Relaxed point defects in InGa3O6 (P-1)

Each is one defect in a periodic cell, named by the atoms that it adds and removes. Nearby atoms may have rearranged, and its site needn't be the most stable one. Unless it was free, the lattice is the bulk crystal's, which may come from another functional.

Sc in place of one Ga atom (Ga23In8O48Sc), relaxed in r2SCAN:
80
Lattice="-1.5567 7.6273 5.7472 7.8811 6.3026 0.0064 -7.8362 4.9696 -5.7348" pbc="T T T"
O -3.173 9.14 -5.359
Ga -3.132 7.191 -4.672
In -6.238 7.205 -4.616
O -1.565 11.522 -4.393
O -6.236 5.128 -4.247
Ga -3.102 10.491 -4.083
Ga 0.021 10.577 -4.108
O -7.968 7.563 -3.477
O -1.682 7.529 -3.44
O -4.55 7.557 -3.408
O -0.035 9.991 -2.38
O -1.697 3.716 -2.306
O -6.408 10.008 -2.312
O -3.048 10.013 -2.327
O 3.33 10.032 -2.272
Ga -4.656 7.003 -1.662
Ga 1.638 6.998 -1.662
Ga -1.577 7.061 -1.667
Ga 4.707 7.098 -1.677
Ga -3.08 13.358 -1.67
Ga 0.031 13.456 -1.694
O 0.014 6.139 -1.511
O -4.683 12.459 -1.498
O 1.587 12.467 -1.511
O -3.101 6.04 -1.317
O 3.203 6.046 -1.322
O -1.496 12.456 -1.338
In 0.002 4.064 -1.113
In -4.725 10.373 -1.105
Sc -1.523 10.406 -1.058
In 1.612 10.378 -1.116
Ga -3.113 4.086 -1.042
Ga -7.82 10.392 -1.037
O 4.803 8.432 -0.376
O 0.116 14.75 -0.362
O -0.058 2.014 -0.345
O -4.757 8.315 -0.336
O 1.534 8.319 -0.346
O -1.482 8.356 -0.335
O -3.173 14.638 -0.321
O -1.462 16.874 0.346
O -1.622 4.167 0.386
O 1.653 4.283 0.352
O -6.33 10.472 0.401
O 0.053 10.453 0.448
O -3.134 10.57 0.407
O 3.247 10.587 0.354
In -3.114 8.514 1.148
Ga 0.016 8.498 1.072
In 3.175 8.539 1.125
Ga 6.296 8.514 1.054
In -1.515 14.818 1.142
Ga 1.599 14.814 1.07
O -0.019 6.539 1.34
O -4.715 12.862 1.347
O 1.582 12.856 1.342
O -3.11 6.432 1.534
O 3.159 6.46 1.494
O -1.516 12.722 1.509
Ga -1.527 5.494 1.694
Ga 1.544 5.595 1.677
Ga -6.219 11.809 1.698
Ga 0.082 11.804 1.717
Ga -3.162 11.9 1.698
Ga 3.138 11.896 1.681
O 1.459 8.844 2.297
O -4.842 8.86 2.293
O -1.408 8.888 2.333
O 4.873 8.909 2.313
O 0.181 15.172 2.337
O 3.03 11.332 3.425
O 6.458 11.348 3.473
O 0.173 11.353 3.486
Ga -1.513 8.333 4.075
Ga 1.563 8.418 4.071
O 4.736 13.79 4.246
O 0.047 7.377 4.421
In 4.727 11.708 4.616
Ga 1.619 11.714 4.7
O 1.659 9.76 5.365

Sc in place of one Ga atom (Ga23In8O48Sc, charge +2), loosely relaxed in r2SCAN:
80
Lattice="-1.5567 7.6273 5.7472 7.8811 6.3026 0.0064 -7.8362 4.9696 -5.7348" pbc="T T T"
O -3.176 9.086 -5.287
In -6.296 7.168 -4.591
O -1.596 11.541 -4.464
O -6.295 5.094 -4.287
Ga -4.667 4.253 -4.074
Ga -0.044 10.582 -4.098
Ga -3.092 10.499 -4.045
O -1.704 7.539 -3.507
O -8.027 7.614 -3.497
O -5.358 6.885 -2.572
O -1.601 3.607 -2.401
O -0.151 9.976 -2.367
O -6.389 10.028 -2.318
O -2.987 10.028 -2.286
O 3.338 10.127 -2.285
Ga 1.69 6.943 -1.659
Ga -1.524 7.14 -1.711
O 1.503 12.499 -1.734
Ga -3.066 13.286 -1.732
Ga -0.105 13.555 -1.722
O 0.047 6.157 -1.56
Ga 4.734 7.098 -1.648
O -4.693 12.483 -1.487
O -2.863 5.939 -1.376
O -1.493 12.363 -1.389
O 3.256 6.016 -1.31
Ga -2.994 4.02 -1.164
In 1.558 10.227 -1.223
In 0.04 4.082 -1.144
Ga -7.797 10.435 -1.066
In -4.694 10.376 -1.119
Ga -1.536 10.399 -1.058
Sc -4.593 6.532 -0.682
O -0.058 2.033 -0.36
O 1.561 8.283 -0.35
O -1.483 8.454 -0.378
O 4.787 8.473 -0.395
O -3.06 14.612 -0.402
O 0.139 14.777 -0.368
O -4.729 8.427 -0.186
O -6.161 14.691 -0.243
O -1.607 4.167 0.344
O 0.017 10.491 0.33
O -3.014 10.642 0.326
O 3.174 10.726 0.289
O -1.448 16.881 0.345
O 1.688 4.238 0.407
O -6.319 10.532 0.39
Ga -4.497 14.733 0.85
Ga 0.018 8.517 1.038
Ga 6.277 8.55 1.022
In 3.172 8.556 1.103
Ga 1.645 14.94 1.113
In -3.084 8.661 1.24
O 1.684 12.843 1.215
In -1.451 14.855 1.166
O -0.03 6.561 1.286
O -3.225 6.454 1.363
O -4.68 12.899 1.36
O 3.164 6.464 1.49
O -1.447 12.769 1.48
Ga -1.57 5.541 1.62
Ga 1.528 5.624 1.68
Ga 0.124 11.811 1.657
Ga -3.087 11.941 1.656
Ga 3.119 11.79 1.864
O -1.353 8.92 2.332
O 1.469 8.928 2.275
O 4.854 8.948 2.284
O -4.831 8.959 2.363
O 0.233 15.212 2.366
O 6.457 11.432 3.416
O 0.241 11.414 3.46
O 3.053 11.236 3.554
Ga 1.569 8.449 4.049
Ga -1.492 8.349 4.073
O 4.759 13.784 4.163
O 0.069 7.409 4.398
In 4.783 11.734 4.648
Ga 1.621 11.718 4.786
